Relaxed structures from a DFT study of N on As's site next to interstitial H in GaAs (F-43m)

They can include metastable forms and reference structures, such as a clean host or a free molecule. Learned potentials proposed many of the starting structures, and made any amorphous part.

A periodic cell (As127Ga128HN, net moment 1 μB), relaxed in DD-r2SCAN (8.6% exact exchange):
257
Lattice="-11.3152 11.3152 11.3152 11.3152 -11.3152 11.3152 11.3152 11.3152 -11.3152" pbc="T T T"
Ga 11.376 8.548 -8.497
Ga 8.49 11.32 -8.491
As 7.081 7.075 -7.071
As 12.736 7.081 -7.079
As 9.917 9.912 -7.083
As 7.076 12.731 -7.071
Ga 5.663 5.656 -5.655
Ga 11.317 5.664 -5.661
Ga 8.5 8.492 -5.663
Ga 5.662 11.316 -5.657
As 7.066 4.235 -4.229
As 12.725 4.244 -4.243
As 9.902 7.072 -4.243
As 7.081 9.9 -4.246
As 4.246 12.731 -4.243
Ga 5.641 2.827 -2.807
Ga 11.308 2.827 -2.826
Ga 8.485 5.655 -2.826
Ga 14.141 5.658 -2.829
Ga 5.663 8.484 -2.827
Ga 11.317 8.49 -2.835
Ga 2.834 11.317 -2.826
Ga 8.51 11.316 -2.85
Ga 5.662 14.145 -2.828
Ga 2.83 16.979 -2.826
As 4.219 4.292 -1.463
As 12.729 1.413 -1.415
As 9.895 4.238 -1.409
As 15.558 4.244 -1.415
As 7.066 7.058 -1.406
As 12.725 7.072 -1.414
As 4.248 9.9 -1.414
As 9.901 9.896 -1.416
As 7.085 12.725 -1.427
As 4.244 15.558 -1.415
As 1.419 18.392 -1.409
As 6.98 1.407 -1.309
Ga 2.712 2.945 -0.116
Ga 0.021 0.016 0.002
Ga 11.314 0.003 0.004
Ga 8.473 2.827 0.002
Ga 14.143 2.831 -0.002
Ga 5.641 5.636 0.002
Ga 11.308 5.655 0.002
Ga 16.971 5.655 0.006
Ga 2.827 8.487 0
Ga 8.483 8.477 -0.002
Ga 14.139 8.484 0.003
Ga 0.002 11.317 0.006
Ga 5.665 11.315 -0.004
Ga 11.315 11.31 0
Ga 2.826 14.144 -0.002
Ga 0.002 16.979 0.002
Ga 5.654 16.974 0.004
Ga 5.584 0.073 0.291
H 3.964 1.693 1.136
As 1.519 -1.323 1.422
As -1.41 1.418 1.411
As 9.896 1.41 1.419
As 15.562 1.419 1.41
As 6.98 4.138 1.422
As 12.729 4.244 1.416
As 1.365 4.292 1.391
As 9.865 7.035 1.419
As 4.239 7.067 1.411
As 15.556 7.072 1.418
As 1.414 9.9 1.42
As 7.072 9.896 1.413
As 12.716 9.887 1.419
As -1.415 12.731 1.418
As 4.238 12.725 1.41
As 9.901 12.726 1.413
As 1.413 15.558 1.416
As 7.07 15.554 1.41
As -1.378 18.423 1.419
As 7.092 -1.435 1.465
N 4.565 1.092 1.738
Ga 16.977 -2.829 2.828
Ga 14.146 0.007 2.822
Ga 3.119 0.073 2.756
Ga 5.584 2.538 2.756
Ga 0.021 2.827 2.813
Ga 11.314 2.825 2.826
Ga 16.973 2.833 2.837
Ga 2.83 5.636 2.813
Ga 8.424 5.596 2.818
Ga -2.827 5.656 2.835
Ga 14.143 5.657 2.834
Ga 0.001 8.484 2.835
Ga 5.652 8.482 2.824
Ga 11.293 8.462 2.828
Ga -2.829 11.316 2.834
Ga 2.824 11.315 2.837
Ga 8.486 11.311 2.828
Ga 0 14.145 2.834
Ga 5.65 14.142 2.822
Ga -2.805 16.994 2.828
Ga 2.832 16.974 2.826
Ga 8.524 -0.028 2.857
As 15.563 -1.403 4.232
As 1.519 1.407 4.152
As 12.733 1.419 4.242
As 4.25 4.138 4.152
As -1.401 4.235 4.238
As 9.891 4.236 4.236
As 1.422 7.058 4.238
As 7.06 7.055 4.232
As 12.727 7.071 4.248
As 4.241 9.896 4.244
As 9.897 9.892 4.244
As -4.243 12.731 4.248
As 7.06 12.724 4.232
As -1.414 15.56 4.248
As 4.238 15.554 4.242
As 4.293 -1.435 4.264
As 9.929 -1.433 4.262
As 7.092 1.364 4.264
As 15.562 4.256 4.257
As -4.243 7.075 4.253
As -1.418 9.9 4.253
As 1.401 12.725 4.257
Ga 14.146 -2.812 5.641
Ga 0.061 0.011 5.596
Ga 2.83 2.827 5.645
Ga 5.646 5.596 5.596
Ga 8.469 14.141 5.641
Ga 2.828 -2.827 5.656
Ga 8.495 -2.838 5.667
Ga 5.685 -0.028 5.696
Ga 11.327 0.005 5.665
Ga -2.82 2.831 5.655
Ga 8.484 2.829 5.656
Ga 14.146 2.833 5.66
Ga -5.659 5.679 5.682
Ga 0.002 5.655 5.658
Ga 11.308 5.655 5.654
Ga -2.835 8.492 5.672
Ga 2.826 8.477 5.655
Ga 8.48 8.472 5.652
Ga -5.663 11.32 5.662
Ga -0.022 11.316 5.682
Ga 5.656 11.311 5.658
Ga 11.316 11.309 5.66
Ga -2.832 14.146 5.667
Ga 2.824 14.141 5.66
Ga 5.652 16.961 5.665
As 15.563 -4.219 7.048
As -1.378 1.41 7.037
As 4.247 7.035 7.037
As 9.876 12.724 7.048
As 4.242 -4.242 7.071
As 9.905 -4.248 7.077
As 1.42 -1.407 7.063
As 7.09 -1.433 7.101
As 12.736 -1.41 7.073
As 4.247 1.41 7.068
As 9.899 1.415 7.071
As -4.239 4.245 7.073
As 1.419 4.238 7.067
As 7.064 4.236 7.063
As 12.729 4.247 7.072
As -7.068 7.108 7.109
As -1.415 7.072 7.074
As 9.9 7.071 7.072
As -4.255 9.912 7.089
As 1.412 9.896 7.074
As 7.072 9.892 7.069
As -7.076 12.733 7.077
As -1.451 12.725 7.109
As 4.241 12.726 7.073
As 7.067 15.551 7.073
Ga 14.127 -5.617 8.446
Ga 8.474 -5.655 8.484
Ga 5.652 -2.836 8.499
Ga 11.312 -2.817 8.484
Ga 2.832 0.003 8.486
Ga 8.493 0.005 8.499
Ga 0.002 2.827 8.48
Ga 5.654 2.825 8.486
Ga 11.314 2.832 8.487
Ga -2.833 5.664 8.489
Ga 2.83 5.655 8.48
Ga 8.482 5.655 8.48
Ga -5.669 8.548 8.548
Ga -0.007 8.49 8.489
Ga 5.656 8.462 8.465
Ga 11.317 8.487 8.489
Ga -8.485 11.331 8.508
Ga -2.891 11.326 8.548
Ga 2.828 11.31 8.487
Ga 8.488 11.309 8.488
Ga 5.655 14.138 8.489
As 9.886 -7.064 9.893
As 7.067 -4.244 9.908
As 12.721 -4.229 9.893
As 4.238 -1.413 9.905
As 9.901 -1.41 9.908
As 1.413 1.413 9.901
As 7.07 1.419 9.905
As 12.728 1.414 9.9
As -1.415 4.244 9.897
As 4.244 4.244 9.901
As 9.9 4.247 9.901
As -4.251 7.081 9.908
As 1.413 7.072 9.897
As 7.076 7.071 9.899
As -1.424 9.908 9.908
As 4.247 9.887 9.888
As 9.915 9.906 9.909
As 7.072 12.725 9.901
As -7.065 9.993 10.006
Ga 8.485 -8.486 11.315
Ga 11.274 -5.617 11.299
Ga 8.469 -2.812 11.318
Ga 5.65 0.007 11.318
Ga -2.827 2.826 11.311
Ga 2.826 2.831 11.315
Ga 8.488 2.833 11.318
Ga -0.001 5.658 11.313
Ga 5.662 5.657 11.315
Ga -8.485 8.499 11.317
Ga -2.832 8.489 11.315
Ga 2.831 8.484 11.311
Ga 8.495 8.489 11.313
Ga 5.657 11.307 11.311
As 7.072 -7.072 12.735
As 9.876 -4.219 12.735
As 7.06 -1.403 12.735
As 4.238 1.419 12.734
As 1.413 4.244 12.73
As 7.085 4.256 12.734
As -7.069 7.076 12.734
As -1.416 7.073 12.729
As 4.246 7.072 12.728
As 1.418 9.902 12.726
As 7.076 9.9 12.728
Ga 5.656 -2.829 14.149
Ga 2.824 -0.008 14.145
Ga 0.002 2.823 14.143
Ga 5.665 2.833 14.145
Ga -2.822 5.646 14.139
Ga 2.834 5.655 14.143
Ga 0.011 8.479 14.139
Ga -5.631 8.448 14.172
As 4.241 -1.415 15.563
As 1.414 1.409 15.56
As -1.414 4.236 15.554
As 4.248 4.243 15.56
As -4.225 7.043 15.577
As 1.421 7.071 15.554
Ga 2.826 -2.826 16.982
Ga 2.827 2.83 16.972
Ga -0.003 5.66 16.961
As 1.422 -1.409 18.402
As 1.406 4.251 18.373
Ga -0.041 2.845 19.761
As 1.365 1.438 21.168

A periodic cell (As127Ga128HN, charge +1), relaxed in r2SCAN:
257
Lattice="-11.3358 11.3358 11.3358 11.3358 -11.3358 11.3358 11.3358 11.3358 -11.3358" pbc="T T T"
Ga 11.329 11.329 -11.3
Ga 11.391 8.553 -8.504
As 7.092 7.086 -7.083
As 12.76 7.091 -7.09
As 9.932 9.926 -7.092
As 7.084 12.753 -7.08
Ga 11.338 5.672 -5.669
Ga 8.512 8.503 -5.669
Ga 5.668 11.335 -5.663
As 12.75 4.251 -4.251
As 7.092 9.917 -4.252
As 7.084 4.244 -4.238
As 9.92 7.084 -4.249
As 4.253 12.755 -4.25
Ga 8.524 11.335 -2.851
Ga 11.333 2.831 -2.832
Ga 16.998 2.83 -2.832
Ga 8.507 5.663 -2.829
Ga 14.166 5.672 -2.837
Ga 5.675 8.504 -2.826
Ga 11.338 8.503 -2.838
Ga 2.837 11.341 -2.832
Ga 5.672 14.169 -2.833
Ga 2.837 17.006 -2.832
As 4.275 4.3 -1.466
As 12.754 1.415 -1.417
As 9.919 4.246 -1.412
As 15.585 4.254 -1.419
As 7.084 7.073 -1.409
As 12.75 7.085 -1.417
As 4.256 9.924 -1.417
As 9.921 9.914 -1.418
As 7.098 12.749 -1.429
As 4.252 15.585 -1.417
As 1.421 18.42 -1.412
As 7.003 1.409 -1.316
Ga 2.47 3.197 -0.363
Ga 11.337 0.003 0.004
Ga 8.497 2.835 -0.001
Ga 14.169 2.836 -0.001
Ga 19.821 2.835 -0.001
Ga 5.674 5.675 0.036
Ga 11.333 5.666 0.003
Ga 16.998 5.666 0.004
Ga 2.832 8.518 -0.001
Ga 8.503 8.496 0.003
Ga 14.166 8.5 0.002
Ga 0.001 11.341 0.004
Ga 5.677 11.34 -0.001
Ga 11.336 11.331 0.001
Ga 2.832 14.17 -0.001
Ga 0.001 17.006 0.003
Ga 5.664 17.002 0.004
Ga 5.583 0.085 0.271
H 3.919 1.749 1.086
As 1.518 -1.336 1.426
As 9.915 1.414 1.42
As 15.588 1.419 1.415
As 21.239 1.417 1.417
As 7.003 4.15 1.426
As 1.367 4.3 1.442
As 12.754 4.251 1.419
As 18.415 4.251 1.423
As 9.887 7.049 1.423
As 4.251 7.1 1.417
As 15.584 7.084 1.42
As 1.416 9.924 1.423
As 7.089 9.919 1.417
As 12.74 9.905 1.421
As -1.417 12.755 1.42
As 4.248 12.751 1.415
As 1.416 15.585 1.419
As 7.084 15.583 1.414
As -1.382 18.452 1.423
As 7.089 -1.422 1.464
N 4.511 1.157 1.678
Ga 3.104 0.085 2.75
Ga 5.583 2.563 2.75
Ga 14.17 0.003 2.831
Ga 19.828 -0.006 2.84
Ga -0.007 2.798 2.841
Ga 11.337 2.831 2.831
Ga 16.999 2.836 2.844
Ga 8.45 5.613 2.832
Ga -2.836 5.661 2.841
Ga 2.869 5.675 2.841
Ga 14.17 5.667 2.839
Ga 0.007 8.504 2.841
Ga 5.673 8.511 2.84
Ga 11.318 8.479 2.835
Ga -2.83 11.335 2.835
Ga 2.832 11.34 2.844
Ga 8.506 11.335 2.835
Ga 0 14.169 2.839
Ga 5.664 14.169 2.831
Ga -2.812 17.021 2.835
Ga 2.837 17.002 2.831
Ga 8.536 -0.023 2.857
As 15.59 -1.412 4.246
As 1.518 1.409 4.17
As 4.259 4.15 4.17
As 9.912 4.243 4.246
As 7.077 7.071 4.244
As 7.079 12.749 4.246
As 4.298 -1.422 4.256
As 9.943 -1.432 4.266
As 7.089 1.37 4.256
As 12.756 1.42 4.251
As -1.405 4.244 4.251
As 15.59 4.263 4.265
As -4.25 7.086 4.259
As 1.424 7.073 4.251
As 12.751 7.083 4.256
As -1.419 9.917 4.259
As 4.25 9.919 4.256
As 9.917 9.911 4.253
As 1.404 12.749 4.265
As -4.247 12.753 4.251
As -1.415 15.588 4.256
As 4.247 15.583 4.251
Ga 0.055 0.003 5.617
Ga 5.665 5.613 5.617
Ga 2.831 -2.824 5.659
Ga 8.506 -2.838 5.673
Ga 14.165 -2.821 5.655
Ga 5.69 -0.023 5.703
Ga 11.343 0.007 5.672
Ga -2.828 2.831 5.67
Ga 2.832 2.835 5.664
Ga 8.492 2.837 5.659
Ga 14.171 2.837 5.67
Ga -5.668 5.686 5.691
Ga 0.005 5.663 5.674
Ga 11.331 5.665 5.667
Ga -2.836 8.503 5.679
Ga 2.836 8.496 5.67
Ga 8.5 8.491 5.667
Ga -0.018 11.335 5.691
Ga 5.669 11.335 5.673
Ga -2.833 14.167 5.674
Ga 2.83 14.168 5.67
Ga 8.488 14.174 5.655
Ga -5.661 16.996 5.666
Ga 5.661 16.996 5.672
As 9.92 -4.253 7.087
As 4.249 -4.244 7.078
As 15.598 -4.231 7.065
As 1.424 -1.412 7.079
As 7.099 -1.432 7.109
As 12.758 -1.411 7.086
As -1.382 1.412 7.053
As 4.253 1.414 7.082
As 9.911 1.418 7.078
As 1.421 4.246 7.086
As 7.079 4.243 7.079
As -4.247 4.252 7.087
As 12.752 4.254 7.085
As 4.256 7.049 7.053
As -7.08 7.117 7.121
As -1.416 7.084 7.087
As 9.92 7.083 7.086
As -4.259 9.926 7.099
As 1.415 9.914 7.087
As 7.086 9.911 7.084
As -1.449 12.748 7.121
As 9.899 12.741 7.065
As 4.248 12.75 7.086
As 7.078 15.581 7.086
Ga 8.484 -5.659 8.493
Ga 14.143 -5.617 8.451
Ga 5.661 -2.838 8.51
Ga 11.326 -2.817 8.493
Ga 2.837 0.003 8.503
Ga 8.505 0.007 8.51
Ga 0.001 2.831 8.5
Ga 5.664 2.831 8.503
Ga 11.331 2.837 8.498
Ga -2.836 5.672 8.505
Ga 2.837 5.666 8.5
Ga 8.5 5.665 8.498
Ga -0.005 8.503 8.505
Ga 5.668 8.479 8.484
Ga 11.34 8.496 8.507
Ga -8.467 11.329 8.495
Ga 2.834 11.331 8.503
Ga 8.499 11.329 8.509
Ga -5.662 14.134 8.495
Ga -5.671 8.553 8.557
Ga -2.886 11.338 8.557
As 9.898 -7.079 9.913
As 7.078 -4.252 9.925
As 12.746 -4.23 9.913
As 4.247 -1.416 9.923
As 9.919 -1.411 9.925
As 1.416 1.415 9.921
As 7.084 1.42 9.923
As 12.75 1.418 9.916
As -1.418 4.251 9.917
As 4.252 4.251 9.921
As 9.918 4.254 9.919
As -4.257 7.091 9.927
As 1.416 7.085 9.917
As 7.089 7.083 9.918
As -1.423 9.924 9.927
As 4.254 9.905 9.907
As 9.931 9.92 9.926
As 7.08 12.747 9.919
As -7.077 10 10.02
Ga 11.284 -5.617 11.309
Ga 8.488 -2.821 11.332
Ga 5.664 0.003 11.337
Ga -2.833 2.832 11.333
Ga 2.832 2.836 11.336
Ga 8.503 2.837 11.338
Ga -0.004 5.672 11.333
Ga 5.672 5.667 11.337
Ga -8.503 8.506 11.335
Ga -2.844 8.512 11.333
Ga 2.835 8.5 11.333
Ga 8.507 8.5 11.339
Ga 5.664 11.326 11.334
As 1.42 9.919 12.75
As 9.899 -4.231 12.765
As 7.079 -1.412 12.757
As -1.417 1.414 12.751
As 4.248 1.419 12.755
As 1.414 4.254 12.752
As 7.098 4.263 12.757
As -7.083 7.088 12.756
As -1.425 7.092 12.752
As 4.253 7.084 12.751
As 7.084 9.914 12.753
Ga 5.669 -2.839 14.17
Ga 2.832 -0.009 14.166
Ga 0.001 2.83 14.165
Ga 5.677 2.836 14.166
Ga -2.831 5.66 14.163
Ga 2.837 5.666 14.165
Ga -5.646 8.467 14.193
Ga 0.008 8.498 14.163
Ga 5.668 8.497 14.171
As 4.25 -1.422 15.587
As 1.416 1.412 15.582
As -1.417 4.246 15.581
As 4.256 4.251 15.582
As -4.236 7.061 15.602
As 1.422 7.084 15.581
Ga 2.836 -2.836 17.01
Ga 0.007 -0.007 17.002
Ga 5.673 -0.006 16.995
Ga 2.832 2.835 16.988
Ga -0.01 5.677 16.987
As 1.424 -1.416 18.433
As 4.251 1.417 18.406
As 1.41 4.257 18.401
Ga -0.051 2.861 19.787
As 1.367 1.392 21.206

A periodic cell (As127Ga128HN, net moment 1 μB), relaxed in r2SCAN:
257
Lattice="-11.3358 11.3358 11.3358 11.3358 -11.3358 11.3358 11.3358 11.3358 -11.3358" pbc="T T T"
Ga 11.397 8.563 -8.513
Ga 8.505 11.34 -8.506
As 7.093 7.088 -7.084
As 12.759 7.094 -7.092
As 9.935 9.93 -7.095
As 7.089 12.755 -7.084
Ga 5.674 5.667 -5.665
Ga 11.338 5.674 -5.672
Ga 8.515 8.507 -5.673
Ga 5.672 11.337 -5.667
As 12.748 4.251 -4.251
As 9.92 7.085 -4.25
As 7.093 9.918 -4.254
As 4.254 12.754 -4.25
As 7.079 4.243 -4.236
Ga 8.526 11.337 -2.855
Ga 5.652 2.831 -2.812
Ga 11.329 2.832 -2.831
Ga 8.501 5.665 -2.831
Ga 14.167 5.668 -2.834
Ga 5.674 8.499 -2.832
Ga 11.338 8.506 -2.84
Ga 2.839 11.337 -2.831
Ga 5.672 14.17 -2.833
Ga 2.835 17.01 -2.831
As 4.228 4.298 -1.464
As 12.752 1.416 -1.417
As 9.913 4.246 -1.411
As 15.587 4.252 -1.418
As 7.079 7.071 -1.409
As 12.748 7.085 -1.417
As 4.255 9.918 -1.417
As 9.92 9.915 -1.418
As 7.098 12.749 -1.429
As 4.251 15.587 -1.417
As 1.422 18.426 -1.411
As 6.993 1.409 -1.312
Ga 2.716 2.951 -0.117
Ga 0.021 0.015 0.003
Ga 11.334 0.003 0.004
Ga 8.488 2.832 0.002
Ga 14.169 2.836 -0.002
Ga 5.652 5.647 0.003
Ga 11.329 5.665 0.002
Ga 17.002 5.665 0.006
Ga 2.833 8.503 0
Ga 8.499 8.493 -0.002
Ga 14.165 8.5 0.003
Ga 0.002 11.337 0.006
Ga 5.675 11.335 -0.004
Ga 11.336 11.331 0
Ga 2.831 14.17 -0.002
Ga 0.002 17.01 0.002
Ga 5.665 17.005 0.004
Ga 5.593 0.074 0.29
H 3.967 1.701 1.134
As 1.521 -1.326 1.425
As -1.413 1.42 1.414
As 9.914 1.413 1.421
As 15.59 1.422 1.412
As 6.993 4.146 1.425
As 1.369 4.298 1.395
As 12.752 4.251 1.418
As 9.883 7.048 1.421
As 4.247 7.08 1.414
As 15.585 7.084 1.421
As 1.417 9.918 1.422
As 7.085 9.914 1.415
As 12.74 9.905 1.421
As 4.246 12.749 1.412
As 9.919 12.749 1.416
As -1.417 12.754 1.421
As 1.416 15.587 1.418
As 7.083 15.583 1.413
As -1.381 18.456 1.421
As 7.104 -1.437 1.467
N 4.57 1.097 1.737
Ga 17.008 -2.834 2.833
Ga 14.172 0.007 2.827
Ga 3.123 0.074 2.76
Ga 5.593 2.544 2.76
Ga 0.021 2.831 2.819
Ga 11.334 2.83 2.831
Ga 17.004 2.838 2.842
Ga 2.836 5.647 2.819
Ga 8.44 5.607 2.823
Ga -2.832 5.667 2.84
Ga 14.169 5.667 2.839
Ga 0.001 8.499 2.84
Ga 5.663 8.498 2.83
Ga 11.314 8.478 2.833
Ga -2.834 11.337 2.839
Ga 2.829 11.335 2.842
Ga 8.502 11.331 2.833
Ga 0 14.17 2.839
Ga 5.66 14.167 2.827
Ga -2.81 17.025 2.833
Ga 2.837 17.005 2.831
Ga 8.539 -0.027 2.861
As 15.591 -1.406 4.24
As 1.521 1.409 4.16
As 4.258 4.146 4.16
As -1.403 4.243 4.246
As 9.909 4.244 4.244
As 1.424 7.071 4.246
As 7.074 7.068 4.24
As 7.073 12.748 4.24
As 4.301 -1.437 4.271
As 9.947 -1.435 4.27
As 7.104 1.367 4.271
As 12.756 1.421 4.25
As 15.59 4.264 4.265
As -4.251 7.088 4.26
As 12.75 7.084 4.256
As -1.42 9.918 4.26
As 4.249 9.914 4.252
As 9.915 9.91 4.252
As 1.404 12.749 4.265
As -4.251 12.755 4.256
As -1.416 15.588 4.256
As 4.246 15.583 4.25
Ga 0.061 0.011 5.607
Ga 5.656 5.607 5.607
Ga 2.833 -2.831 5.666
Ga 8.51 -2.843 5.677
Ga 14.172 -2.817 5.652
Ga 5.695 -0.027 5.706
Ga 11.347 0.005 5.675
Ga -2.825 2.836 5.665
Ga 2.835 2.832 5.655
Ga 8.499 2.834 5.666
Ga 14.172 2.838 5.67
Ga -5.669 5.689 5.692
Ga 0.002 5.665 5.668
Ga 11.329 5.665 5.664
Ga -2.84 8.507 5.682
Ga 2.831 8.493 5.665
Ga 8.496 8.488 5.663
Ga -5.673 11.34 5.672
Ga -0.022 11.337 5.692
Ga 5.666 11.331 5.668
Ga 11.336 11.33 5.671
Ga -2.837 14.172 5.677
Ga 2.829 14.167 5.67
Ga 8.485 14.167 5.652
Ga 5.662 16.992 5.675
As -1.381 1.413 7.05
As 4.254 7.048 7.05
As 9.923 -4.256 7.09
As 4.25 -4.249 7.084
As 15.592 -4.227 7.061
As 1.423 -1.41 7.076
As 7.103 -1.435 7.114
As 12.759 -1.413 7.086
As 4.254 1.413 7.081
As 9.917 1.417 7.084
As 1.422 4.246 7.08
As 7.077 4.244 7.076
As -4.247 4.253 7.086
As 12.752 4.255 7.085
As -7.082 7.12 7.122
As -1.417 7.085 7.087
As 9.919 7.083 7.085
As -4.262 9.93 7.102
As 1.415 9.915 7.086
As 7.085 9.91 7.082
As -1.453 12.749 7.122
As 4.249 12.749 7.086
As 9.894 12.747 7.061
As -7.089 12.756 7.09
As 7.08 15.58 7.086
Ga 8.49 -5.665 8.499
Ga 14.153 -5.628 8.463
Ga 5.662 -2.841 8.514
Ga 11.332 -2.823 8.499
Ga 2.837 0.003 8.501
Ga 8.508 0.005 8.514
Ga 0.002 2.832 8.496
Ga 5.665 2.83 8.501
Ga 11.335 2.837 8.502
Ga -2.838 5.674 8.505
Ga 2.835 5.665 8.496
Ga 8.497 5.665 8.496
Ga -0.007 8.506 8.505
Ga 5.666 8.478 8.481
Ga 11.338 8.502 8.505
Ga 2.833 11.331 8.503
Ga 8.504 11.33 8.503
Ga -8.499 11.351 8.523
Ga 5.666 14.164 8.505
Ga -5.679 8.563 8.563
Ga -2.896 11.347 8.563
As 9.904 -7.078 9.912
As 7.08 -4.252 9.926
As 12.745 -4.237 9.912
As 4.246 -1.416 9.923
As 9.919 -1.413 9.926
As 1.416 1.416 9.919
As 7.083 1.421 9.923
As 12.751 1.416 9.918
As -1.418 4.251 9.915
As 4.251 4.251 9.919
As 9.918 4.255 9.919
As -4.259 7.094 9.926
As 1.416 7.085 9.915
As 7.089 7.084 9.917
As -1.427 9.926 9.926
As 4.254 9.905 9.906
As 9.933 9.924 9.927
As 7.085 12.748 9.919
As -7.078 10.01 10.024
Ga 8.5 -8.501 11.335
Ga 11.296 -5.628 11.32
Ga 8.485 -2.817 11.339
Ga 5.66 0.007 11.339
Ga -2.832 2.831 11.332
Ga 2.831 2.836 11.336
Ga 8.504 2.838 11.339
Ga -0.001 5.668 11.333
Ga 5.672 5.667 11.336
Ga -8.501 8.515 11.338
Ga -2.837 8.504 11.336
Ga 2.836 8.5 11.332
Ga 8.51 8.505 11.334
Ga 5.668 11.328 11.332
As 1.42 9.92 12.749
As 7.085 -7.085 12.758
As 9.894 -4.227 12.759
As 7.073 -1.406 12.758
As 4.246 1.422 12.757
As 1.415 4.252 12.754
As 7.098 4.264 12.757
As -7.082 7.089 12.757
As -1.419 7.086 12.753
As 4.254 7.084 12.752
As 7.089 9.918 12.751
Ga 5.666 -2.834 14.175
Ga 2.829 -0.008 14.17
Ga 0.002 2.828 14.169
Ga 5.675 2.839 14.17
Ga -2.828 5.656 14.165
Ga 2.839 5.665 14.169
Ga -5.641 8.464 14.197
Ga 0.011 8.495 14.165
As 4.249 -1.418 15.591
As 1.417 1.412 15.588
As -1.417 4.244 15.583
As 4.255 4.251 15.588
As -4.233 7.056 15.605
As 1.424 7.084 15.583
Ga 2.831 -2.831 17.013
Ga 2.833 2.835 17.003
Ga -0.003 5.671 16.993
As 1.424 -1.412 18.435
As 1.409 4.258 18.407
Ga -0.04 2.85 19.798
As 1.369 1.44 21.208
